Relaxed crystal structures

La2Ir7 (R-3m), relaxed in r2SCAN:
{"group": "R-3m", "cell": {"a": 5.37, "c": 39.526}, "sites": [["La", "6c", 0, 0, 0.3526], ["La", "6c", 0, 0, 0.4497], ["Ir", "3a", 0, 0, 0], ["Ir", "6c", 0, 0, 0.112], ["Ir", "6c", 0, 0, 0.2221], ["Ir", "9d", 0.5, 0, 0.5], ["Ir", "18h", 0.1654, 0.8346, 0.9418]]}

Ru4Ir3 (P63/mmc), no spin, relaxed in r2SCAN:
{"group": "P6_3/mmc", "cell": {"a": 2.717, "c": 30.218}, "sites": [["Ir", "2c", "1/3", "2/3", 0.25], ["Ir", "4f", "1/3", "2/3", 0.3932], ["Ru", "4f", "1/3", "2/3", 0.6784], ["Ru", "4f", "1/3", "2/3", 0.5344]]}

Sc4NiIr3 (I4/mmm), relaxed in r2SCAN:
{"group": "I4/mmm", "cell": {"a": 4.492, "c": 12.987}, "sites": [["Sc", "8g", 0, 0.5, 0.1239], ["Ni", "2a", 0, 0, 0], ["Ir", "2b", 0, 0, 0.5], ["Ir", "4e", 0, 0, 0.2493]]}

LiIr4Al3 (I4/mmm), relaxed in r2SCAN:
{"group": "I4/mmm", "cell": {"a": 4.197, "c": 11.836}, "sites": [["Li", "2a", 0, 0, 0], ["Ir", "8g", 0, 0.5, 0.1247], ["Al", "2b", 0, 0, 0.5], ["Al", "4e", 0, 0, 0.2456]]}
